Relaxed surfaces of BaCu2O4 (Pnma)

Miller indices refer to the conventional cell with roughly a = 12.3 Å, b = 5.3 Å, c = 6.6 Å. A slab's termination, or an adsorbate's site, needn't be the most stable one. Unless it was free, the lattice is the bulk crystal's, which may come from another functional.

A (100) slab (4 Ba, 8 Cu and 16 O atoms), relaxed in r2SCAN+rVV10:
28
Lattice="5.3188 0 0 0 6.5113 0 0 0 26.5973" pbc="T T F"
O 2.67 3.468 8.111
O 5.309 3.468 8.111
Cu 1.33 2.428 8.7
Cu 3.989 2.414 8.738
Ba 3.989 5.621 8.735
O 0.015 1.346 9.335
O 2.644 1.346 9.335
O 2.662 5.083 10.985
O 5.316 5.083 10.985
Ba 1.33 0.837 11.697
Cu 1.33 4.11 11.736
Cu 3.989 4.082 11.697
O 2.661 3.147 12.497
O 5.317 3.147 12.497
O 0.002 6.403 14.1
O 2.658 6.403 14.1
Cu 1.33 0.826 14.9
Cu 3.989 0.854 14.861
Ba 3.989 4.093 14.9
O 0.002 1.827 15.612
O 2.657 1.827 15.612
O 2.674 4.602 17.262
O 5.304 4.602 17.262
Ba 1.33 2.366 17.862
Cu 1.33 5.67 17.859
Cu 3.989 5.683 17.897
O 0.01 0.212 18.486
O 2.649 0.212 18.486

A (001) slab (8 Ba, 16 Cu and 32 O atoms), relaxed in r2SCAN+rVV10:
56
Lattice="5.3188 0 0 0 12.4072 0 0 0 29.028" pbc="T T F"
O 2.676 10.061 8.169
O 5.303 10.061 8.169
Ba 3.989 7.874 8.918
Cu 1.33 11.031 8.854
Cu 3.989 11.046 8.913
O 2.664 5.725 9.598
O 5.315 5.725 9.598
O 0.025 11.973 9.706
O 2.635 11.973 9.706
Cu 1.33 4.803 10.37
Cu 3.989 4.856 10.459
Ba 3.989 1.592 10.616
O 0.01 3.893 11.234
O 2.649 3.893 11.234
O 2.664 8.578 11.242
O 5.314 8.578 11.242
Ba 1.33 10.901 11.988
Cu 1.33 7.704 12.117
Cu 3.989 7.752 12.156
O 2.668 0.718 12.812
O 5.31 0.718 12.812
O 2.662 6.929 13.073
O 5.316 6.929 13.073
Ba 1.33 4.655 13.638
Cu 1.33 1.454 13.792
Cu 3.989 1.503 13.773
O 2.664 10.102 14.339
O 5.314 10.102 14.339
O 0.005 2.306 14.689
O 2.654 2.306 14.689
Cu 3.989 10.953 15.236
Cu 1.33 10.904 15.255
Ba 3.989 7.752 15.39
O 0.003 5.479 15.955
O 2.656 5.479 15.955
O 0.009 11.689 16.216
O 2.65 11.689 16.216
Cu 1.33 4.655 16.872
Cu 3.989 4.703 16.911
Ba 3.989 1.507 17.04
O 0.005 3.829 17.786
O 2.655 3.829 17.786
O 2.67 8.514 17.794
O 5.309 8.514 17.794
Ba 1.33 10.816 18.412
Cu 1.33 7.551 18.569
Cu 3.989 7.604 18.658
O 2.684 0.434 19.322
O 5.294 0.434 19.322
O 0.004 6.682 19.43
O 2.655 6.682 19.43
Cu 1.33 1.362 20.115
Ba 1.33 4.533 20.11
Cu 3.989 1.376 20.174
O 0.016 2.346 20.859
O 2.643 2.346 20.859

A (010) slab (8 Ba, 16 Cu and 32 O atoms), relaxed in r2SCAN+rVV10 with the first 20 atoms held:
56
Lattice="6.5113 0 0 0 12.4072 0 0 0 26.4428" pbc="T T F"
Cu 4.05 1.444 11.892
Ba 4.055 4.643 11.892
Cu 0.823 4.711 11.892
Cu 5.717 7.647 11.892
Ba 5.711 10.846 11.892
Cu 2.433 10.914 11.892
O 5.022 0.696 13.227
O 3.153 2.297 13.219
O 6.409 3.907 13.224
O 1.766 5.508 13.216
O 4.745 6.9 13.227
O 0.103 8.5 13.219
O 3.358 10.11 13.224
O 1.49 11.711 13.216
Cu 4.078 1.493 14.551
Ba 0.8 1.561 14.551
Cu 0.795 4.76 14.551
Cu 5.688 7.697 14.551
Ba 2.456 7.765 14.551
Cu 2.461 10.963 14.551
O 2.674 0.404 8.371
O 0.581 6.608 8.371
O 5.111 5.431 8.869
O 4.656 11.635 8.869
Cu 4.096 0.869 9.401
Cu 0.316 5.123 9.393
Cu 5.671 7.073 9.401
Cu 2.94 11.327 9.393
Ba 0.88 1.665 9.591
Ba 2.376 7.868 9.591
O 3.278 2.213 10.431
O 6.489 8.417 10.431
O 1.81 5.333 10.482
O 1.445 11.537 10.482
O 6.377 3.862 10.616
O 3.39 10.065 10.616
O 5.299 0.866 10.739
O 4.468 7.069 10.739
O 2.043 5.338 15.704
O 1.213 11.542 15.704
O 3.121 2.342 15.827
O 0.134 8.545 15.827
O 5.066 0.871 15.961
O 0.022 3.99 16.012
O 4.701 7.074 15.961
O 3.233 10.194 16.012
Ba 4.136 4.539 16.852
Ba 5.631 10.742 16.852
Cu 3.571 1.08 17.05
Cu 0.841 5.334 17.041
Cu 6.196 7.284 17.05
Cu 2.415 11.538 17.041
O 1.855 0.773 17.573
O 1.4 6.976 17.573
O 5.93 5.8 18.072
O 3.837 12.003 18.072

A (212) slab (20 Ba, 40 Cu and 80 O atoms), relaxed in r2SCAN+rVV10:
140
Lattice="12.4722 0 0 -3.3993 13.5934 0 0 0 28.1137" pbc="T T F"
O 6.936 12.967 7.665
O 3.103 4.156 8.022
O 3.22 1.183 8.108
O 1.983 9.186 8.242
Cu 4.32 2.569 8.342
Cu 5.492 12.338 8.301
Ba 11.414 1.515 8.427
O 5.65 3.752 8.368
Ba -0.634 12.065 8.484
O -1.236 9.597 8.615
O 3.807 12.87 8.555
Cu 0.39 8.779 8.661
Cu 4.481 5.066 8.865
O 0.488 3.488 9.071
O 4.953 10.887 9.257
Cu 1.912 4.572 9.402
O -0.564 7.459 9.403
O 1.156 0.361 9.455
O 5.667 6.214 9.509
Cu 10.329 8.315 9.538
Ba 4.016 8.291 9.606
Cu 3.265 11.49 9.573
Ba 7.748 4.923 9.666
Cu 2.707 1.25 9.828
O 3.157 5.774 9.877
O 8.744 9.154 9.858
O 1.637 12.237 9.863
O 10.402 3.285 10.145
O 4.331 1.987 10.16
O 9.596 6.949 10.472
O 11.296 0.078 10.64
Cu -0.403 3.937 10.591
Ba 6.514 0.711 10.925
Cu 8.077 7.829 10.903
O 2.778 10.321 10.889
Ba 7.195 11.035 10.9
O 1.101 4.82 11.017
Cu 1.065 10.925 10.967
Cu 0.466 0.677 11.1
O -0.58 11.671 11.117
O 6.448 8.583 11.219
O 2.097 1.347 11.534
O 8.048 2.939 11.452
Cu 9.731 3.547 11.82
O 7.453 6.434 11.9
O 5.547 13.248 11.852
O 0.402 9.597 12.005
Ba -0.47 6.972 12.072
Cu 5.784 7.137 12.088
Cu -1.265 10.319 12.112
Ba 3.438 3.667 12.162
O 11.328 4.269 12.222
Cu 10.578 0.332 12.284
O 4.158 7.895 12.36
O 9.616 11.159 12.386
O 12.238 0.911 12.741
O 5.844 2.399 12.853
O 5.124 5.754 13.081
Cu 7.503 3.027 13.192
O -1.917 9.042 13.21
O 3.262 12.684 13.197
Cu 3.534 6.566 13.414
Cu 8.942 9.841 13.432
O 9.112 3.783 13.511
Ba 2.705 9.879 13.534
Cu 4.907 13.367 13.546
O 1.884 7.294 13.594
Ba -1.233 13.159 13.566
O 7.34 10.651 13.698
O 9.923 0.473 13.953
O 3.674 1.777 14.16
O 2.858 5.191 14.416
Ba 11.431 2.683 14.547
O 8.314 8.548 14.52
Cu 5.291 2.475 14.568
Ba 7.493 5.963 14.58
O 1.086 12.06 14.603
Cu 1.256 6.001 14.682
Cu 6.664 9.276 14.7
O 6.936 3.158 14.917
O -0.357 6.8 14.904
Cu 2.695 12.815 14.922
O 5.074 10.089 15.033
O 4.354 13.443 15.261
O 1.36 1.338 15.372
O 0.582 4.683 15.728
Cu 3.019 1.917 15.83
O 6.04 7.947 15.754
O -1.13 11.573 15.892
Cu -1.009 5.524 16.002
Cu 4.414 8.705 16.026
Ba -1.804 8.871 16.041
Ba 6.76 12.176 15.952
O 9.796 6.245 16.108
O 2.745 9.408 16.213
O 4.651 2.595 16.262
Cu 0.467 12.295 16.294
O 11.5 0.902 16.58
O 2.15 12.904 16.662
O 3.75 7.259 16.895
Cu 0.659 1.572 17.014
O 10.778 4.171 16.997
Cu 9.133 4.917 17.147
O 9.097 11.023 17.097
Ba 7.083 1.538 17.189
Ba 3.003 4.807 17.214
O 7.42 5.521 17.225
Cu 2.121 8.014 17.21
O 2.302 2.171 17.474
Cu -1.871 11.905 17.523
O 0.602 8.894 17.642
O 9.266 0.262 17.954
O -0.204 12.557 17.969
O 7.041 10.068 18.237
Cu 10.891 0.999 18.286
O 8.561 3.606 18.25
O 1.454 6.688 18.256
Ba 2.45 10.919 18.447
Cu 6.933 4.353 18.541
Ba 6.182 7.551 18.507
Cu -0.131 7.527 18.576
O 4.531 9.629 18.605
O -0.031 1.888 18.659
O -1.711 8.383 18.711
Cu 8.286 11.271 18.712
O 5.245 4.955 18.857
O -2.763 12.354 19.042
Cu 5.717 10.777 19.249
O -1.038 6.246 19.498
Cu 9.808 7.064 19.453
O 6.391 2.973 19.559
Ba 10.832 3.778 19.629
Ba 2.183 0.734 19.686
O 4.548 12.09 19.746
Cu 4.706 3.504 19.813
Cu 5.878 13.274 19.772
O 8.215 6.657 19.872
O 10.378 1.066 20.005
O 7.095 11.687 20.092
O 3.262 2.876 20.449

A (210) slab (20 Ba, 40 Cu and 80 O atoms), relaxed in r2SCAN+rVV10:
140
Lattice="6.5113 0 0 0 16.3431 0 0 0 35.8498" pbc="T T F"
O 0.788 0.763 8.281
O 2.468 8.934 8.281
Cu 2.999 7.276 8.647
Cu 0.257 15.447 8.647
O 3.538 5.579 8.671
O 6.229 13.751 8.671
O 1.387 6.618 9.283
O 1.869 14.789 9.283
O 4.594 8.08 9.523
O 5.173 16.252 9.523
Cu 6.304 1.448 9.607
Cu 3.463 9.62 9.607
O 0.802 2.882 9.739
O 2.453 11.053 9.739
Ba 2.894 1.364 9.815
Ba 0.362 9.536 9.815
Ba 5.784 4.949 9.933
Ba 3.983 13.12 9.933
Cu 2.413 5.293 10.036
Cu 0.843 13.464 10.036
O 3.386 3.901 10.669
O 6.381 12.072 10.669
O 5.555 1.652 11.231
O 4.212 9.824 11.231
Cu 4.271 8.011 11.409
Cu 5.496 16.183 11.409
O 1.466 5.201 11.587
O 1.79 13.373 11.587
O 4.938 6.399 11.931
O 4.829 14.57 11.931
Cu 2.253 3.633 12.062
Cu 1.003 11.805 12.062
O 2.98 2.027 12.466
O 0.275 10.199 12.466
O 3.406 7.922 13.01
O 6.361 16.094 13.01
O 1.221 3.369 13.543
Cu 4.024 6.299 13.491
O 2.034 11.541 13.543
Cu 5.743 14.471 13.491
Ba 5.392 2.066 13.863
Ba 0.691 6.043 13.92
Ba 4.375 10.238 13.863
Ba 2.565 14.214 13.92
Cu 2.123 1.869 14.03
O 4.807 4.75 14.006
Cu 1.133 10.041 14.03
O 4.96 12.921 14.006
O 3.145 0.457 14.525
O 0.111 8.629 14.525
O 3.118 6.153 15.076
O 0.138 14.325 15.076
O 1.281 1.652 15.614
Cu 3.961 4.628 15.599
O 1.974 9.824 15.614
Cu 5.806 12.8 15.599
Cu 2.345 0.272 16.133
Cu 0.911 8.444 16.133
O 4.985 3.258 16.192
O 4.782 11.43 16.192
O 6.438 6.979 16.579
O 3.329 15.15 16.579
O 3.09 4.439 17.191
O 0.166 12.611 17.191
O 1.53 0.054 17.73
Cu 4.052 2.981 17.7
O 1.725 8.226 17.73
Cu 5.714 11.152 17.7
Ba 0.8 2.788 17.936
Ba 4.056 6.912 17.914
Ba 2.455 10.96 17.936
Ba 5.711 15.083 17.914
O 4.981 1.474 18.12
Cu 0.797 6.719 18.149
O 4.786 9.646 18.12
Cu 2.459 14.891 18.149
O 6.345 5.261 18.658
O 3.422 13.432 18.658
O 3.182 2.722 19.271
O 0.073 10.893 19.271
Cu 4.166 1.256 19.716
O 1.729 6.442 19.658
Cu 5.601 9.428 19.716
O 1.527 14.614 19.658
O 4.537 8.048 20.236
O 5.23 16.22 20.236
Cu 0.705 5.072 20.251
Cu 2.551 13.244 20.251
O 6.373 3.547 20.774
O 3.394 11.718 20.774
O 3.367 1.072 21.325
O 6.4 9.243 21.325
O 1.551 4.951 21.844
Cu 5.379 7.831 21.82
O 1.704 13.122 21.844
Cu 4.388 16.003 21.82
Ba 3.947 3.657 21.93
Ba 5.82 11.829 21.93
Ba 2.136 7.634 21.987
Ba 1.12 15.805 21.987
O 4.477 6.331 22.307
O 5.29 14.503 22.307
Cu 0.768 3.401 22.359
Cu 2.488 11.573 22.359
O 0.15 1.778 22.839
O 3.106 9.95 22.839
O 6.236 7.673 23.384
O 3.531 15.844 23.384
Cu 5.509 6.067 23.788
Cu 4.258 14.238 23.788
O 1.682 3.302 23.919
O 1.574 11.473 23.919
O 4.722 4.499 24.263
O 5.045 12.671 24.263
Cu 1.015 1.689 24.441
Cu 2.24 9.86 24.441
O 2.299 8.048 24.619
O 0.957 16.219 24.619
O 0.13 5.799 25.18
O 3.126 13.971 25.18
Cu 5.669 4.407 25.814
Cu 4.098 12.579 25.814
Ba 2.529 4.751 25.916
Ba 0.727 12.923 25.916
Ba 3.618 0.164 26.035
Ba 6.149 8.336 26.035
O 4.058 6.818 26.111
O 5.709 14.99 26.111
Cu 0.207 0.08 26.243
Cu 3.049 8.252 26.243
O 1.339 1.62 26.327
O 1.917 9.791 26.327
O 4.643 3.082 26.567
O 5.124 11.254 26.567
Cu 6.254 2.424 27.203
O 0.282 4.121 27.179
Cu 3.513 10.596 27.203
O 2.973 12.293 27.179
O 5.724 0.766 27.569
O 4.043 8.937 27.569

A (112) slab (16 Ba, 32 Cu and 64 O atoms), relaxed in r2SCAN+rVV10:
112
Lattice="12.4722 0 0 4.5364 12.7141 0 0 0 26.5596" pbc="T T F"
O 4.987 12.075 7.994
O 3.135 5.43 8.071
Cu 11.376 0.025 8.263
O 9.883 1.037 8.331
O 5.669 5.03 8.562
Cu 4.534 6.448 8.723
O 3.121 2.582 8.758
Cu 4.29 3.916 8.755
O 11.87 9.3 8.907
Cu 10.252 9.754 8.915
O 8.616 10.532 8.898
Ba 4.286 9.71 8.951
Ba 11.35 3.113 9.083
O 5.771 7.661 9.119
O 12.947 5.105 9.228
Cu 14.413 6.166 9.321
Ba 7.199 12.674 9.421
O 3.213 7.41 9.51
O 15.127 11.785 9.535
Ba 7.797 6.39 9.61
Cu 13.546 12.686 9.554
O 7.44 0.826 9.74
O 9.554 8.527 10.022
O 1.036 2.103 10.246
Cu 8.035 9.494 10.266
Cu 2.643 2.937 10.449
O 10.447 5.116 10.387
O 6.449 10.348 10.472
O 4.31 3.646 10.63
Cu 12.121 5.815 10.687
Cu 11.245 12.296 10.845
O 5.076 0.376 10.914
O 13.645 6.74 10.878
O 12.918 11.62 10.876
O 11.21 2.016 11.535
Ba 12.1 9.042 11.49
O 7.434 8.346 11.556
Cu 5.789 9.126 11.638
Ba 6.542 2.576 11.657
O 4.167 9.931 11.698
Cu 12.877 2.67 11.835
O 8.166 4.86 11.759
Cu 9.819 5.597 12.022
O 2.047 3.399 12.098
O 10.565 11.176 12.111
Ba 3.447 5.795 12.174
Cu 8.964 12.011 12.209
O 2.845 0.174 12.343
O 11.421 6.392 12.275
Ba 15.129 12.117 12.327
O 8.95 1.779 12.917
O 5.101 7.968 12.855
Cu 3.514 8.849 13.003
O 14.346 9.62 13.024
O 5.887 4.684 13.114
Cu 10.574 2.541 13.155
O 12.247 3.179 13.445
Cu 7.56 5.322 13.405
O 8.324 10.957 13.536
O 9.183 6.083 13.642
Cu 6.684 11.728 13.557
O 5.097 12.609 13.705
O 2.816 7.688 14.216
Ba 7.541 8.46 14.233
O 6.713 1.471 14.284
Ba 2.215 2.067 14.386
Cu 13.706 8.565 14.351
O 12.105 9.401 14.449
Cu 8.315 2.266 14.538
O 3.614 4.464 14.461
Cu 5.257 5.192 14.725
O 9.967 3.003 14.801
Ba 11.592 5.287 14.902
O 6.031 10.646 14.861
Cu 4.409 11.45 14.921
O 6.923 5.847 15.024
O 15.236 12.231 15.004
Ba 10.571 11.535 15.069
O 13.058 7.486 15.646
O 4.489 1.122 15.682
Cu 11.425 8.281 15.715
O 9.752 8.956 15.683
Cu 6.013 2.048 15.873
O 13.823 4.217 15.93
Cu 3.019 4.926 16.111
O 3.749 10.229 16.088
O 7.686 2.746 16.173
O 4.625 5.759 16.314
Cu 14.635 11.083 16.294
O 13.116 12.05 16.537
O 10.694 7.036 16.82
Ba 10.337 1.473 16.949
O 2.449 0.452 17.05
Cu 9.124 7.89 17.005
O 7.544 8.791 17.025
Ba 2.999 7.903 17.138
Cu 3.721 1.697 17.239
O 5.187 2.757 17.331
O 12.363 0.202 17.44
Ba 6.784 4.75 17.476
Cu 12.418 10.823 17.645
Ba 5.912 10.867 17.608
O 14.054 10.045 17.661
O 10.8 11.276 17.653
Cu 1.128 1.414 17.837
Cu 13.844 3.947 17.804
O 2.541 5.28 17.801
O 12.465 2.832 17.997
O 8.251 6.825 18.229
Cu 6.758 7.837 18.296
O 2.527 2.433 18.489
O 5.211 8.502 18.565

A (221) slab (20 Ba, 40 Cu and 80 O atoms), relaxed in r2SCAN+rVV10 with the first 56 atoms held:
140
Lattice="13.4992 0 0 -2.0956 13.9099 0 0 0 26.7352" pbc="T T F"
O 6.575 9.757 11.342
O 6.15 0.832 11.41
O 0.873 2.544 11.439
O 7.618 2.806 11.351
Ba 6.301 5.257 11.367
O 5.1 7.789 11.415
Ba 2.421 8.738 11.374
O -0.179 9.502 11.448
Cu 10.156 0.254 11.919
Cu 9.063 7.228 11.891
Cu -0.34 3.781 11.97
O 3.623 4.516 11.96
Cu -1.434 10.702 11.962
O 2.573 11.473 11.965
Cu 6.364 2.24 12.528
O 11.852 4.931 12.482
Cu 2.359 5.702 12.485
O 10.802 11.888 12.487
Cu 1.266 12.623 12.477
Cu 5.361 9.176 12.556
O 10.37 1.662 13.037
O 1.104 6.902 12.999
O 9.324 8.615 13.032
O 0.052 13.86 13.008
O 7.85 6.647 13.105
Ba 12.003 7.667 13.073
Ba 8.123 11.147 13.08
O 6.806 13.598 13.096
O 6.575 3.661 13.63
O 5.523 10.62 13.639
O 5.1 1.693 13.703
Ba 2.421 2.642 13.662
O -0.179 3.406 13.736
O 4.054 8.646 13.698
O -1.223 10.358 13.727
Ba 4.206 13.071 13.655
Cu 9.063 1.133 14.179
Cu 8.061 8.068 14.208
O 1.527 12.33 14.249
Cu 12.066 4.607 14.25
O 2.573 5.377 14.253
Cu 11.063 11.595 14.258
Cu 5.361 3.08 14.844
O 10.802 5.792 14.775
Cu 1.266 6.528 14.765
Cu 4.268 10.054 14.816
O 9.756 12.745 14.77
Cu 0.263 13.516 14.773
O 1.104 0.806 15.288
O 9.324 2.519 15.321
O 0.052 7.765 15.297
O 8.274 9.476 15.325
O 7.85 0.551 15.394
Ba 12.003 1.571 15.361
Ba 8.123 5.051 15.369
O 6.806 7.502 15.385
O 9.196 6.726 7.8
O -0.149 10.636 8.009
Ba 10.65 10.562 8.039
O 7.697 12.742 8.125
Cu 7.698 7.501 8.228
O 1.207 4.312 8.309
O 2.53 4.708 8.362
Cu 1.644 10.523 8.447
O 2.035 12.313 8.447
Cu 9.01 0.406 8.481
Cu 5.193 5.451 8.608
O 11.233 8.015 8.562
O 10.352 13.086 8.644
O 7.145 9.165 8.763
O 7.252 0.099 8.986
O 6.104 6.956 8.979
O 8.7 2.054 9.079
Ba -0.141 6.53 9.124
O 1.085 8.867 9.078
Ba 4.311 1.19 9.2
O 2.025 1.86 9.307
Ba 5.771 11.435 9.347
Cu 9.96 7.068 9.402
O 3.232 10.489 9.441
O 4.719 3.937 9.465
Cu 8.833 13.283 9.493
Cu 0.898 3.145 9.723
Cu -0.3 9.92 9.676
Cu 3.179 4.725 10.127
Cu 6.218 8.421 10.136
Cu 7.432 1.422 10.225
O 12.87 4.115 10.204
O -1.62 11.046 10.199
Cu 2.378 11.937 10.187
O 8.841 6.009 10.527
Ba -1.502 13.827 10.636
O 11.461 0.67 10.744
O 2.006 6 10.731
O 7.621 12.811 10.806
O 1.227 13.194 10.764
Ba 10.191 3.461 10.852
O 10.538 7.702 10.959
O 3.887 2.607 15.776
Ba 4.234 6.847 15.883
O 4.708 11.407 15.929
O 12.419 4.308 16.004
O 2.963 9.638 15.992
O 11.102 11.024 15.971
Ba 0.332 10.391 16.099
O 5.584 4.299 16.208
O 1.554 6.193 16.531
Cu 6.992 8.886 16.51
Cu 9.951 12.281 16.548
O 0.45 13.172 16.536
Cu 8.207 1.887 16.599
Cu 11.245 5.583 16.608
Cu 0.028 7.163 17.012
Cu 1.225 0.388 17.059
Cu 3.496 10.935 17.242
Cu 4.464 3.241 17.333
O 9.706 6.371 17.27
O 9.097 13.729 17.294
O -1.099 8.448 17.428
Ba 6.558 12.783 17.389
Ba 10.113 9.118 17.536
Ba 1.067 3.779 17.612
O -0.16 1.441 17.657
O 5.724 8.254 17.656
O 7.173 10.21 17.75
O 8.321 3.352 17.757
O 7.279 1.143 17.973
Cu 9.231 4.857 18.127
O 1.977 11.132 18.091
O 3.191 2.293 18.173
Cu 5.415 9.902 18.255
O 10.294 11.905 18.288
Cu 10.685 13.695 18.288
O 11.895 5.6 18.373
O -0.282 5.996 18.426
Cu 6.727 2.807 18.507
O 4.632 11.476 18.61
O -1.021 13.582 18.726
Ba 1.679 13.656 18.696
O 5.229 3.582 18.935
